Relaxed structures from a DFT study of interstitial O at the coincidence interface of NiAl(110) with Si-terminated 3C-SiC(111)

They can include metastable forms and reference structures, such as a clean host or a free molecule. Learned potentials proposed many of the starting structures, and made any amorphous part.

A periodic cell (Al60C56Ni60OSi56), relaxed in r2SCAN with the first 48 atoms held:
233
Lattice="0 8.0993 0 -14.3177 0 0 -0.8607 0.5559 22.5271" pbc="T T T"
Ni -14.124 4.299 0.047
Ni -2.781 4.528 0.047
Al -9.763 6.338 0.011
Al -7.002 6.496 0.005
Ni -11.021 0.296 0.065
Ni -5.818 0.423 0.099
Ni -11.247 4.211 0.06
Ni -5.642 4.622 0.052
Ni -8.423 0.362 0.175
Si -0.983 2.911 19.941
Si -4.018 3.498 19.939
Si -2.995 0.574 19.981
Si -6.059 1.154 20.046
Si -12.248 2.318 19.992
Si -7.07 4.089 19.998
Si -10.185 4.643 19.998
Si -13.252 5.197 19.985
Si -1.98 5.768 19.963
Si -5.034 6.35 19.972
Si -8.126 6.944 19.963
Si -11.228 7.547 19.997
Si -14.271 8.115 19.969
Si -9.154 1.729 20.083
C -5.705 2.917 20.533
C -12.92 6.954 20.512
C -13.958 1.771 20.632
C -2.678 2.324 20.575
C -11.867 4.051 20.627
C -14.94 4.632 20.563
C -3.672 5.217 20.558
C -6.752 5.821 20.614
C -9.829 6.373 20.64
C -1.64 7.537 20.566
C -7.776 0.564 20.729
C -10.888 1.192 20.685
C -8.787 3.513 20.653
C -4.682 8.102 20.661
Ni -14.864 0.825 22.399
Ni -3.714 1.017 22.411
Al -13.605 2.851 22.443
Al -10.721 2.905 22.385
Al -2.242 3.004 22.447
Ni -9.293 4.966 22.406
Al -13.447 6.874 22.447
Al -7.948 3.015 22.503
Al -5.167 3.062 22.468
Al -2.092 6.977 22.46
Al -5.022 7.127 22.519
Al -1.28 0.367 1.84
Al -12.691 0.321 1.902
Al -4.175 0.412 1.945
Ni -14.183 2.36 1.925
Ni -5.637 2.444 1.939
Ni -2.777 2.418 1.888
Ni -14.105 6.413 1.858
Ni -11.237 6.386 1.926
Ni -2.696 6.456 1.939
Ni -11.265 2.319 1.964
Ni -8.458 2.374 1.97
Al -12.701 4.366 1.973
Al -9.829 4.377 1.979
Al -7.037 4.433 1.991
Al -1.28 4.413 1.954
Al -4.176 4.453 1.988
Ni -8.409 6.448 2.025
Ni -5.59 6.495 2.026
Al -9.835 0.336 2.084
Al -7.024 0.39 2.108
Ni -2.699 0.342 3.907
Ni -14.168 0.37 3.883
Al -1.301 2.371 3.946
Al -1.244 6.439 3.94
Ni -5.55 0.338 4.036
Ni -11.311 0.37 3.99
Al -12.736 2.369 3.963
Al -9.849 2.38 4.021
Al -6.996 2.391 4.039
Al -4.146 2.382 3.995
Ni -14.157 4.391 3.967
Ni -11.287 4.378 3.972
Ni -8.431 4.409 4.001
Ni -5.574 4.423 3.992
Ni -2.707 4.413 3.972
Al -12.715 6.425 3.957
Al -9.875 6.415 4.028
Al -4.121 6.44 3.998
Ni -8.425 0.35 4.096
Al -7.004 6.425 4.057
Al -12.753 0.352 5.957
Al -9.891 0.35 6.02
Al -4.086 0.355 6.017
Al -1.266 0.352 5.951
Ni -14.181 2.389 5.985
Ni -11.307 2.375 6.003
Ni -2.686 2.399 6.032
Al -12.715 4.407 5.977
Al -9.862 4.402 6.024
Al -7.003 4.386 6.04
Al -4.134 4.387 6.007
Al -1.264 4.4 5.968
Ni -14.145 6.412 5.99
Ni -11.318 6.437 6.046
Ni -5.544 6.415 6.038
Ni -2.669 6.407 5.988
Al -6.961 0.348 6.064
Ni -8.422 2.346 6.069
Ni -5.545 2.355 6.073
Ni -8.445 6.442 6.064
Ni -8.455 0.34 7.999
Ni -2.617 0.307 8.049
Ni -14.141 0.384 7.961
Ni -11.33 0.394 7.985
Al -12.757 2.39 7.992
Ni -14.152 4.384 7.957
Ni -11.323 4.394 8.028
Ni -2.667 4.4 7.99
Al -4.072 6.434 8
Al -1.192 6.414 8.022
Ni -5.499 0.315 8.077
Al -4.095 2.34 8.089
Al -9.889 2.383 8.054
Al -6.993 2.352 8.111
Al -1.278 2.363 8.081
Ni -8.448 4.389 8.082
Ni -5.552 4.38 8.054
Al -12.734 6.437 8.079
Al -9.9 6.426 8.079
Al -6.994 6.411 8.052
Al -4.107 4.582 9.917
Al -7.046 0.281 10.049
Al -12.712 0.359 9.992
Al -9.892 0.359 10.026
Ni -11.45 2.386 10.026
Al -12.714 4.433 10
Al -9.897 4.42 10.038
Al -7.036 4.417 10.049
Al -1.179 4.387 9.999
Ni -2.513 6.298 10.039
Ni -5.508 6.428 10.012
Al -1.136 8.342 10.021
Ni -8.558 2.291 10.097
Ni -14.13 2.408 10.068
Ni -8.432 6.496 10.06
Al -4.03 8.344 10.054
Ni -5.702 2.132 10.19
Ni -11.29 6.549 10.181
Ni -14.018 6.423 10.314
Ni -2.346 2.179 10.398
O -4.111 3.215 11.002
Si -12.229 2.296 12.316
Si -2.079 5.786 12.344
Si -5.149 6.341 12.341
Si -6.106 1.173 12.432
Si -9.154 1.738 12.373
Si -1.01 2.834 12.38
Si -13.32 5.233 12.424
Si -8.179 6.888 12.381
Si -11.22 7.439 12.414
Si -14.279 8.005 12.436
Si -3.024 0.583 12.457
Si -7.147 4.034 12.501
Si -10.219 4.629 12.483
Si -4.093 3.426 12.654
C -7.809 0.556 13.039
C -10.87 1.126 13.006
C -13.938 1.692 13.004
C -11.939 4.038 13.038
C -0.698 4.607 13.015
C -4.746 8.083 13.035
C -2.701 2.302 13.142
C -8.851 3.455 13.103
C -3.76 5.2 13.054
C -6.808 5.784 13.097
C -9.854 6.35 13.121
C -12.91 6.922 13.124
C -1.683 7.5 13.063
C -5.791 2.881 13.161
Si -7.811 0.564 14.948
Si -10.874 1.141 14.927
Si -13.94 1.714 14.924
Si -11.916 4.035 14.945
Si -0.67 4.612 14.925
Si -4.745 8.087 14.945
Si -2.69 2.295 15.009
Si -5.79 2.876 15.029
Si -8.843 3.456 14.988
Si -3.733 5.211 14.954
Si -6.794 5.783 14.969
Si -9.851 6.355 14.986
Si -12.914 6.925 14.987
Si -1.673 7.503 14.954
C -13.614 3.458 15.549
C -12.57 0.576 15.573
C -1.319 1.143 15.573
C -4.405 1.721 15.6
C -7.484 2.298 15.624
C -10.546 2.88 15.587
C -2.359 4.055 15.568
C -5.427 4.633 15.595
C -8.488 5.202 15.604
C -11.551 5.771 15.597
C -14.624 6.35 15.568
C -3.376 6.944 15.571
C -6.442 7.524 15.582
C -9.508 8.105 15.589
Si -13.603 3.471 17.447
Si -2.346 4.061 17.449
Si -12.574 0.58 17.465
Si -1.322 1.152 17.457
Si -4.398 1.728 17.487
Si -7.466 2.305 17.519
Si -10.532 2.886 17.492
Si -5.413 4.634 17.475
Si -8.479 5.2 17.483
Si -11.549 5.775 17.482
Si -14.614 6.358 17.462
Si -3.364 6.946 17.462
Si -6.431 7.529 17.472
Si -9.505 8.111 17.482
C -3.024 0.585 18.089
C -6.097 1.15 18.134
C -12.239 2.319 18.101
C -0.984 2.899 18.058
C -4.038 3.481 18.058
C -7.112 4.06 18.106
C -10.176 4.628 18.11
C -13.246 5.199 18.078
C -1.996 5.798 18.068
C -5.065 6.382 18.086
C -8.135 6.956 18.092
C -11.196 7.53 18.102
C -14.274 8.114 18.076
C -9.165 1.738 18.163

A periodic cell (Al60C56Ni60OSi56), relaxed in r2SCAN with the first 48 atoms held:
233
Lattice="0 8.0993 0 -14.3177 0 0 -0.8607 0.5559 22.5271" pbc="T T T"
Ni -14.124 4.299 0.047
Ni -2.781 4.528 0.047
Al -9.763 6.338 0.011
Al -7.002 6.496 0.005
Ni -11.021 0.296 0.065
Ni -5.818 0.423 0.099
Ni -11.247 4.211 0.06
Ni -5.642 4.622 0.052
Ni -8.423 0.362 0.175
Si -0.983 2.911 19.941
Si -4.018 3.498 19.939
Si -2.995 0.574 19.981
Si -6.059 1.154 20.046
Si -12.248 2.318 19.992
Si -7.07 4.089 19.998
Si -10.185 4.643 19.998
Si -13.252 5.197 19.985
Si -1.98 5.768 19.963
Si -5.034 6.35 19.972
Si -8.126 6.944 19.963
Si -11.228 7.547 19.997
Si -14.271 8.115 19.969
Si -9.154 1.729 20.083
C -5.705 2.917 20.533
C -12.92 6.954 20.512
C -13.958 1.771 20.632
C -2.678 2.324 20.575
C -11.867 4.051 20.627
C -14.94 4.632 20.563
C -3.672 5.217 20.558
C -6.752 5.821 20.614
C -9.829 6.373 20.64
C -1.64 7.537 20.566
C -7.776 0.564 20.729
C -10.888 1.192 20.685
C -8.787 3.513 20.653
C -4.682 8.102 20.661
Ni -14.864 0.825 22.399
Ni -3.714 1.017 22.411
Al -13.605 2.851 22.443
Al -10.721 2.905 22.385
Al -2.242 3.004 22.447
Ni -9.293 4.966 22.406
Al -13.447 6.874 22.447
Al -7.948 3.015 22.503
Al -5.167 3.062 22.468
Al -2.092 6.977 22.46
Al -5.022 7.127 22.519
Al -1.282 0.354 1.837
Al -12.691 0.304 1.901
Al -4.179 0.398 1.94
Ni -14.181 2.346 1.921
Ni -5.646 2.424 1.938
Ni -2.782 2.406 1.88
Ni -14.106 6.399 1.862
Ni -11.24 6.366 1.923
Ni -2.699 6.445 1.933
Ni -11.266 2.301 1.969
Ni -8.464 2.355 1.978
Al -12.699 4.347 1.977
Al -9.835 4.357 1.986
Al -7.044 4.415 1.989
Al -4.182 4.436 1.984
Al -1.285 4.397 1.952
Ni -8.416 6.429 2.022
Ni -5.595 6.481 2.021
Al -9.841 0.315 2.088
Al -7.034 0.37 2.107
Ni -14.168 0.334 3.874
Ni -2.705 0.298 3.896
Al -1.313 2.329 3.939
Al -1.251 6.398 3.931
Ni -11.319 0.322 3.993
Ni -5.564 0.299 4.02
Al -12.739 2.328 3.97
Al -9.861 2.338 4.039
Al -7.004 2.35 4.045
Al -4.154 2.341 3.988
Ni -14.162 4.349 3.957
Ni -11.294 4.34 3.998
Ni -8.437 4.363 4.006
Ni -5.588 4.382 3.985
Ni -2.717 4.378 3.966
Al -12.727 6.383 3.966
Al -9.88 6.373 4.034
Al -7.013 6.383 4.049
Al -4.132 6.397 3.986
Ni -8.438 0.311 4.101
Al -1.271 0.281 5.928
Al -1.284 4.323 5.943
Al -12.776 0.286 5.97
Al -9.901 0.289 6.036
Al -4.104 0.28 5.979
Ni -14.199 2.315 5.975
Ni -11.328 2.333 6.036
Ni -2.71 2.311 6.041
Al -12.746 4.34 5.995
Al -9.866 4.337 6.045
Al -7 4.317 6.043
Al -4.154 4.314 5.985
Ni -14.184 6.336 5.994
Ni -2.684 6.332 5.984
Ni -11.329 6.367 6.047
Ni -5.555 6.353 6.028
Al -6.971 0.283 6.055
Ni -8.427 2.283 6.091
Ni -5.547 2.277 6.079
Ni -8.435 6.379 6.065
Ni -2.694 4.331 7.943
Ni -2.662 8.269 7.947
Ni -5.487 0.218 8.029
Ni -14.203 0.292 8.008
Ni -11.36 0.308 7.986
Ni -8.427 0.262 8.02
Al -12.806 2.297 8.009
Ni -14.247 4.273 7.964
Al -12.801 6.341 8.029
Al -4.091 6.306 8.006
Al -1.237 6.325 8.042
Al -4.087 2.248 8.123
Al -9.912 2.29 8.072
Al -6.964 2.261 8.128
Al -1.335 2.261 8.062
Ni -11.353 4.309 8.06
Ni -8.412 4.28 8.093
Ni -5.527 4.278 8.06
Al -9.865 6.326 8.054
Al -6.964 6.316 8.057
Ni -11.369 6.091 9.897
Al -12.773 0.253 9.995
Al -1.312 0.251 10.023
Ni -11.509 2.333 10.032
Al -12.872 4.284 9.993
Al -4.096 4.266 10.002
Al -1.342 4.267 9.995
Ni -2.618 6.249 10.043
Ni -5.42 6.316 10.017
Al -9.841 8.329 9.993
Al -6.942 8.314 10.047
Al -4.051 8.308 10.028
Ni -8.544 2.176 10.088
Ni -14.3 2.314 10.092
Al -9.846 4.265 10.053
Al -6.971 4.305 10.056
Ni -8.334 6.408 10.055
Ni -5.513 2.147 10.207
Ni -14.178 6.363 10.282
Ni -2.737 2.236 10.85
O -11.275 7.688 10.998
Si -12.199 2.329 12.337
Si -2.059 5.791 12.322
Si -5.13 6.343 12.326
Si -6.086 1.175 12.414
Si -9.13 1.766 12.381
Si -0.941 2.865 12.382
Si -13.299 5.254 12.413
Si -8.165 6.912 12.369
Si -14.272 8.028 12.427
Si -3.031 0.544 12.488
Si -4.096 3.438 12.483
Si -7.149 4.055 12.493
Si -10.216 4.654 12.479
Si -11.212 7.547 12.674
C -7.793 0.573 13.043
C -13.907 1.704 13.016
C -0.676 4.628 13.02
C -3.743 5.202 13.025
C -4.741 8.08 13.043
C -10.841 1.2 13.102
C -2.676 2.307 13.053
C -5.779 2.89 13.116
C -8.845 3.488 13.115
C -11.927 4.068 13.055
C -6.798 5.799 13.09
C -9.857 6.386 13.123
C -12.902 6.946 13.141
C -1.664 7.499 13.062
Si -7.797 0.579 14.948
Si -13.929 1.727 14.932
Si -0.659 4.623 14.925
Si -3.725 5.205 14.928
Si -4.739 8.089 14.943
Si -10.855 1.191 14.988
Si -2.688 2.31 14.958
Si -5.768 2.889 14.995
Si -8.83 3.477 14.994
Si -11.906 4.056 14.957
Si -6.781 5.796 14.962
Si -9.836 6.371 15.003
Si -12.918 6.939 15.012
Si -1.666 7.508 14.953
C -2.352 4.056 15.546
C -12.562 0.593 15.59
C -1.319 1.158 15.551
C -4.389 1.731 15.573
C -7.466 2.314 15.613
C -10.532 2.917 15.62
C -13.605 3.472 15.554
C -5.416 4.64 15.58
C -8.475 5.22 15.607
C -11.542 5.79 15.605
C -14.62 6.36 15.576
C -3.368 6.942 15.559
C -6.433 7.534 15.584
C -9.495 8.123 15.603
Si -1.325 1.161 17.447
Si -2.344 4.061 17.438
Si -12.572 0.589 17.477
Si -4.389 1.734 17.472
Si -7.454 2.315 17.512
Si -10.523 2.904 17.511
Si -13.599 3.478 17.451
Si -5.406 4.638 17.465
Si -8.47 5.211 17.487
Si -11.543 5.786 17.491
Si -14.613 6.364 17.468
Si -3.36 6.947 17.455
Si -6.424 7.535 17.472
Si -9.495 8.12 17.492
C -3.021 0.588 18.08
C -6.088 1.157 18.127
C -12.234 2.328 18.106
C -0.981 2.904 18.054
C -4.034 3.484 18.051
C -7.105 4.067 18.102
C -10.168 4.643 18.116
C -13.242 5.207 18.079
C -1.993 5.798 18.063
C -5.06 6.385 18.082
C -8.128 6.964 18.096
C -11.191 7.54 18.106
C -14.276 8.122 18.073
C -9.156 1.748 18.164

A periodic cell (Al60C56Ni60OSi56), relaxed in r2SCAN with the first 48 atoms held:
233
Lattice="0 8.0993 0 -14.3177 0 0 -0.8607 0.5559 22.5271" pbc="T T T"
Ni -14.124 4.299 0.047
Ni -2.781 4.528 0.047
Al -9.763 6.338 0.011
Al -7.002 6.496 0.005
Ni -11.021 0.296 0.065
Ni -5.818 0.423 0.099
Ni -11.247 4.211 0.06
Ni -5.642 4.622 0.052
Ni -8.423 0.362 0.175
Si -0.983 2.911 19.941
Si -4.018 3.498 19.939
Si -2.995 0.574 19.981
Si -6.059 1.154 20.046
Si -12.248 2.318 19.992
Si -7.07 4.089 19.998
Si -10.185 4.643 19.998
Si -13.252 5.197 19.985
Si -1.98 5.768 19.963
Si -5.034 6.35 19.972
Si -8.126 6.944 19.963
Si -11.228 7.547 19.997
Si -14.271 8.115 19.969
Si -9.154 1.729 20.083
C -5.705 2.917 20.533
C -12.92 6.954 20.512
C -13.958 1.771 20.632
C -2.678 2.324 20.575
C -11.867 4.051 20.627
C -14.94 4.632 20.563
C -3.672 5.217 20.558
C -6.752 5.821 20.614
C -9.829 6.373 20.64
C -1.64 7.537 20.566
C -7.776 0.564 20.729
C -10.888 1.192 20.685
C -8.787 3.513 20.653
C -4.682 8.102 20.661
Ni -14.864 0.825 22.399
Ni -3.714 1.017 22.411
Al -13.605 2.851 22.443
Al -10.721 2.905 22.385
Al -2.242 3.004 22.447
Ni -9.293 4.966 22.406
Al -13.447 6.874 22.447
Al -7.948 3.015 22.503
Al -5.167 3.062 22.468
Al -2.092 6.977 22.46
Al -5.022 7.127 22.519
Al -1.258 0.385 1.834
Al -12.678 0.338 1.905
Al -4.166 0.431 1.934
Ni -14.162 2.379 1.928
Ni -2.762 2.433 1.88
Ni -5.635 2.461 1.934
Ni -14.088 6.428 1.857
Ni -11.228 6.405 1.931
Ni -2.678 6.477 1.925
Ni -11.258 2.335 1.972
Ni -8.459 2.398 1.966
Al -12.686 4.386 1.976
Al -9.827 4.397 1.988
Al -1.267 4.432 1.952
Al -7.036 4.453 1.993
Al -4.165 4.472 1.986
Ni -8.411 6.47 2.033
Ni -5.588 6.512 2.02
Al -9.834 0.36 2.09
Al -7.026 0.413 2.106
Ni -14.132 0.418 3.885
Ni -2.663 0.384 3.878
Al -1.277 2.417 3.943
Al -1.21 6.483 3.928
Ni -11.293 0.412 4.016
Ni -5.536 0.383 4.007
Al -12.709 2.414 3.98
Al -9.839 2.423 4.039
Al -6.981 2.434 4.035
Al -4.118 2.429 3.972
Ni -14.122 4.433 3.964
Ni -11.273 4.425 3.998
Ni -8.423 4.448 4.014
Ni -5.562 4.474 3.985
Ni -2.67 4.468 3.968
Al -12.698 6.469 3.974
Al -9.863 6.458 4.045
Al -4.095 6.486 3.97
Ni -8.425 0.389 4.103
Al -6.992 6.472 4.051
Al -1.228 0.416 5.92
Al -12.731 0.422 5.998
Al -6.932 0.421 6.041
Al -4.053 0.417 5.95
Ni -11.289 2.445 6.044
Ni -5.482 2.432 6.044
Ni -14.149 2.457 5.987
Ni -2.663 2.461 6.033
Al -12.694 4.478 6.019
Al -6.963 4.455 6.034
Al -4.092 4.456 5.961
Al -1.224 4.464 5.952
Ni -14.126 6.48 6.015
Ni -5.5 6.489 6.005
Ni -2.628 6.473 5.971
Al -9.855 0.427 6.063
Ni -8.394 2.419 6.074
Al -9.847 4.467 6.059
Ni -11.296 6.523 6.066
Ni -8.416 6.499 6.074
Ni -2.615 0.347 7.929
Ni -2.635 4.491 7.929
Ni -5.411 0.373 7.994
Ni -14.176 0.483 7.987
Ni -11.295 0.5 8.045
Ni -8.355 0.457 8.045
Al -12.752 2.473 8.038
Al -6.843 2.463 8.046
Ni -14.178 4.452 7.999
Ni -5.431 4.491 7.996
Al -6.902 6.502 8.019
Al -4.015 6.475 7.989
Al -4.036 2.417 8.121
Al -1.291 2.438 8.058
Al -9.823 2.498 8.091
Ni -11.312 4.483 8.118
Ni -8.375 4.518 8.084
Al -12.741 6.527 8.088
Al -9.861 6.51 8.072
Al -1.188 6.493 8.057
Al -9.823 0.311 9.98
Al -12.785 0.442 10.013
Al -6.817 0.394 9.994
Al -4 0.357 9.999
Al -1.265 0.408 10.01
Ni -8.103 2.606 9.963
Al -4.032 4.424 9.997
Al -1.288 4.424 10.015
Al -12.773 4.518 10.031
Al -6.861 4.574 10.026
Ni -5.365 6.46 9.989
Ni -8.286 6.613 10.006
Ni -14.258 2.49 10.07
Ni -11.537 2.455 10.114
Al -9.82 4.607 10.06
Ni -2.581 6.378 10.064
Ni -11.354 6.654 10.133
Ni -5.408 2.369 10.282
Ni -14.155 6.541 10.314
Ni -2.716 2.33 10.832
O -9.525 1.748 10.983
Si -2.094 5.779 12.34
Si -5.159 6.329 12.309
Si -8.214 6.874 12.341
Si -6.132 1.153 12.424
Si -12.268 2.278 12.376
Si -0.972 2.852 12.384
Si -13.331 5.225 12.439
Si -11.253 7.421 12.425
Si -14.307 7.988 12.426
Si -3.06 0.535 12.471
Si -4.139 3.417 12.465
Si -7.194 3.97 12.48
Si -10.235 4.59 12.481
Si -9.261 1.693 12.626
C -7.85 0.54 13.046
C -13.962 1.671 13.028
C -2.716 2.293 13.049
C -0.711 4.608 13.027
C -3.782 5.182 13.016
C -6.836 5.748 13.045
C -4.78 8.064 13.035
C -10.945 1.092 13.115
C -5.813 2.859 13.124
C -8.879 3.42 13.149
C -11.957 4.025 13.064
C -9.875 6.324 13.112
C -12.938 6.911 13.136
C -1.705 7.485 13.071
Si -13.966 1.702 14.941
Si -0.685 4.606 14.93
Si -3.754 5.186 14.923
Si -6.812 5.759 14.941
Si -4.763 8.07 14.938
Si -7.826 0.547 14.962
Si -10.923 1.12 14.994
Si -2.715 2.296 14.955
Si -5.792 2.865 15.002
Si -8.855 3.449 15.021
Si -11.93 4.028 14.963
Si -9.868 6.342 14.98
Si -12.937 6.915 14.997
Si -1.694 7.491 14.956
C -2.379 4.04 15.545
C -12.609 0.561 15.61
C -1.352 1.141 15.557
C -4.413 1.711 15.573
C -7.487 2.285 15.623
C -10.564 2.87 15.612
C -13.632 3.45 15.557
C -5.442 4.618 15.575
C -8.5 5.195 15.606
C -11.566 5.765 15.603
C -14.644 6.342 15.575
C -3.397 6.923 15.558
C -6.458 7.502 15.57
C -9.527 8.09 15.602
Si -2.36 4.051 17.437
Si -12.595 0.572 17.486
Si -1.343 1.15 17.45
Si -4.403 1.722 17.473
Si -7.467 2.298 17.519
Si -10.542 2.882 17.508
Si -13.615 3.466 17.452
Si -5.422 4.625 17.463
Si -8.484 5.197 17.485
Si -11.558 5.772 17.486
Si -14.628 6.352 17.466
Si -3.377 6.934 17.454
Si -6.439 7.516 17.468
Si -9.513 8.102 17.492
C -3.036 0.577 18.082
C -6.1 1.141 18.126
C -12.25 2.314 18.108
C -0.997 2.894 18.055
C -4.048 3.473 18.05
C -7.118 4.054 18.103
C -10.182 4.626 18.113
C -13.255 5.196 18.079
C -2.008 5.788 18.063
C -5.074 6.373 18.081
C -8.141 6.95 18.095
C -11.206 7.526 18.108
C -14.295 8.111 18.079
C -9.17 1.732 18.165

A slab (Al60C56Ni60OSi56, net moment 1.8 μB), relaxed in r2SCAN with the first 48 atoms held:
233
Lattice="0 8.0993 0 -14.3177 0 0 0 0 33.24" pbc="T T F"
Si -14.271 0.016 14.029
Si -2.995 0.574 14.04
Si -0.983 2.911 14
Si -4.018 3.498 13.998
Si -13.252 5.197 14.044
Si -1.98 5.768 14.022
Si -5.034 6.35 14.031
Si -8.126 6.944 14.022
Si -6.059 1.154 14.105
Si -9.154 1.729 14.142
Si -12.248 2.318 14.051
Si -7.07 4.089 14.058
Si -10.185 4.643 14.057
Si -11.228 7.547 14.056
C -2.678 2.324 14.635
C -5.705 2.917 14.592
C -0.622 4.632 14.622
C -3.672 5.217 14.618
C -12.92 6.954 14.571
C -1.64 7.537 14.625
C -4.682 0.003 14.721
C -10.888 1.192 14.744
C -13.958 1.771 14.692
C -8.787 3.513 14.713
C -11.867 4.051 14.686
C -6.752 5.821 14.674
C -9.829 6.373 14.699
C -7.776 0.564 14.789
Al -10.721 2.905 16.445
Ni -0.546 0.825 16.458
Ni -3.714 1.017 16.47
Al -13.605 2.851 16.503
Al -2.242 3.004 16.506
Al -5.167 3.062 16.527
Ni -9.293 4.966 16.465
Al -13.447 6.874 16.506
Al -2.092 6.977 16.52
Al -7.948 3.015 16.563
Ni -12.108 4.766 16.646
Ni -0.666 4.854 16.634
Ni -3.642 5.084 16.633
Ni -6.503 5.178 16.638
Al -10.624 6.894 16.598
Al -7.863 7.052 16.592
Al -5.022 7.127 16.579
Ni -11.882 0.852 16.651
Ni -6.678 0.978 16.685
Ni -9.283 0.918 16.761
O -6.879 2.494 5.328
Si -5.098 6.339 6.425
Si -3.047 0.582 6.458
Si -6.227 1.366 6.518
Si -9.203 1.68 6.541
Si -12.244 2.278 6.518
Si -0.996 2.864 6.508
Si -7.071 3.761 6.534
Si -10.172 4.585 6.524
Si -13.255 5.171 6.509
Si -2.018 5.761 6.494
Si -8.149 6.89 6.473
Si -11.221 7.478 6.511
Si -14.29 8.072 6.495
Si -4.08 3.447 6.614
C -4.821 0.055 6.939
C -6.79 5.651 6.957
C -7.813 0.545 7.11
C -10.894 1.119 7.13
C -13.946 1.714 7.106
C -2.69 2.302 7.12
C -8.819 3.414 7.138
C -11.881 4.021 7.115
C -0.643 4.612 7.095
C -3.722 5.217 7.096
C -9.841 6.336 7.114
C -12.922 6.917 7.107
C -1.686 7.512 7.079
C -5.684 2.896 7.379
Si -4.761 0.01 8.941
Si -7.808 0.558 9.019
Si -10.876 1.136 9.03
Si -13.941 1.719 9.008
Si -2.692 2.298 9.021
Si -8.822 3.44 9.043
Si -11.887 4.031 9.02
Si -0.642 4.617 8.998
Si -3.718 5.207 9.001
Si -6.779 5.732 8.955
Si -9.844 6.346 9.015
Si -12.916 6.926 9.01
Si -1.671 7.513 8.985
Si -5.733 2.883 9.172
C -12.573 0.568 9.636
C -1.324 1.148 9.617
C -13.592 3.461 9.619
C -2.346 4.051 9.606
C -8.474 5.193 9.624
C -11.542 5.778 9.633
C -0.301 6.362 9.613
C -3.384 6.959 9.58
C -6.439 7.492 9.578
C -9.502 8.091 9.644
C -4.377 1.703 9.672
C -7.463 2.29 9.692
C -10.523 2.875 9.657
C -5.407 4.649 9.666
Si -9.5 0.003 11.544
Si -12.574 0.575 11.531
Si -1.324 1.155 11.51
Si -13.594 3.473 11.514
Si -2.342 4.057 11.498
Si -5.405 4.645 11.542
Si -8.468 5.198 11.527
Si -11.544 5.78 11.533
Si -0.293 6.365 11.515
Si -3.364 6.953 11.5
Si -6.423 7.514 11.508
Si -4.381 1.715 11.551
Si -7.46 2.3 11.584
Si -10.52 2.885 11.561
C -14.275 0.018 12.131
C -3.015 0.58 12.148
C -0.979 2.9 12.111
C -4.034 3.478 12.109
C -13.24 5.204 12.129
C -1.996 5.799 12.107
C -5.057 6.388 12.14
C -8.127 6.95 12.139
C -6.09 1.14 12.178
C -9.159 1.732 12.222
C -12.232 2.317 12.158
C -7.106 4.059 12.158
C -10.168 4.632 12.157
C -11.192 7.529 12.158
Al -2.14 0.928 18.433
Al -13.555 0.883 18.5
Al -5.041 0.973 18.535
Ni -0.726 2.917 18.514
Ni -6.505 3.006 18.52
Ni -3.637 2.977 18.472
Al -2.143 4.975 18.548
Ni -12.105 6.945 18.514
Ni -3.558 7.026 18.528
Ni -0.651 6.975 18.45
Ni -12.136 2.878 18.555
Ni -9.332 2.939 18.552
Al -13.569 4.926 18.568
Al -10.701 4.938 18.573
Al -7.903 4.996 18.581
Al -5.036 5.018 18.58
Ni -9.277 7.007 18.615
Ni -6.454 7.058 18.615
Al -10.706 0.9 18.679
Al -7.895 0.952 18.699
Ni -3.56 0.918 20.499
Ni -0.716 0.936 20.488
Al -2.153 2.942 20.545
Al -2.122 7.007 20.547
Ni -12.184 0.936 20.606
Ni -6.421 0.91 20.624
Al -13.606 2.94 20.57
Al -10.737 2.95 20.616
Al -7.874 2.96 20.614
Al -5.011 2.951 20.569
Ni -12.17 4.966 20.578
Ni -9.307 4.979 20.59
Ni -6.437 4.984 20.588
Ni -3.565 4.973 20.58
Ni -0.712 4.971 20.574
Al -13.594 6.998 20.558
Al -10.743 6.989 20.622
Al -7.868 6.998 20.647
Al -4.986 7.007 20.596
Ni -9.306 0.921 20.698
Al -13.625 0.925 22.588
Al -10.76 0.927 22.644
Al -7.849 0.925 22.649
Al -4.975 0.926 22.597
Al -2.139 0.925 22.558
Ni -9.305 2.938 22.647
Ni -6.418 2.941 22.627
Ni -12.187 2.952 22.64
Ni -3.561 2.956 22.608
Ni -0.719 2.956 22.619
Al -13.602 4.978 22.6
Al -10.741 4.976 22.615
Al -7.868 4.971 22.618
Al -4.998 4.971 22.605
Al -2.138 4.975 22.596
Ni -12.189 7.011 22.632
Ni -3.557 6.992 22.626
Ni -0.718 6.994 22.606
Ni -9.308 7.011 22.664
Ni -6.416 6.996 22.657
Ni -12.193 0.927 24.631
Ni -9.305 0.924 24.642
Ni -6.412 0.923 24.634
Ni -3.556 0.926 24.605
Ni -0.723 0.927 24.603
Al -13.611 2.95 24.646
Al -7.86 2.953 24.649
Al -4.994 2.952 24.638
Al -2.144 2.95 24.635
Ni -12.179 4.969 24.621
Ni -9.305 4.976 24.619
Ni -6.425 4.982 24.621
Ni -3.564 4.979 24.621
Ni -0.716 4.969 24.621
Al -13.61 6.998 24.64
Al -2.135 6.999 24.637
Al -10.742 2.952 24.654
Al -10.749 6.997 24.656
Al -7.864 6.998 24.663
Al -4.988 7 24.653
Ni -12.178 2.947 26.56
Ni -9.3 2.947 26.556
Ni -6.425 2.952 26.554
Ni -3.569 2.954 26.553
Ni -0.721 2.951 26.558
Ni -12.182 7 26.56
Ni -9.308 7.004 26.562
Ni -6.424 7.004 26.565
Ni -3.559 7 26.561
Ni -0.714 6.998 26.556
Al -13.612 0.925 26.748
Al -10.744 0.926 26.747
Al -7.862 0.927 26.745
Al -4.989 0.928 26.746
Al -2.141 0.927 26.743
Al -13.601 4.974 26.744
Al -10.737 4.974 26.742
Al -7.868 4.976 26.741
Al -5.001 4.976 26.743
Al -2.141 4.975 26.743
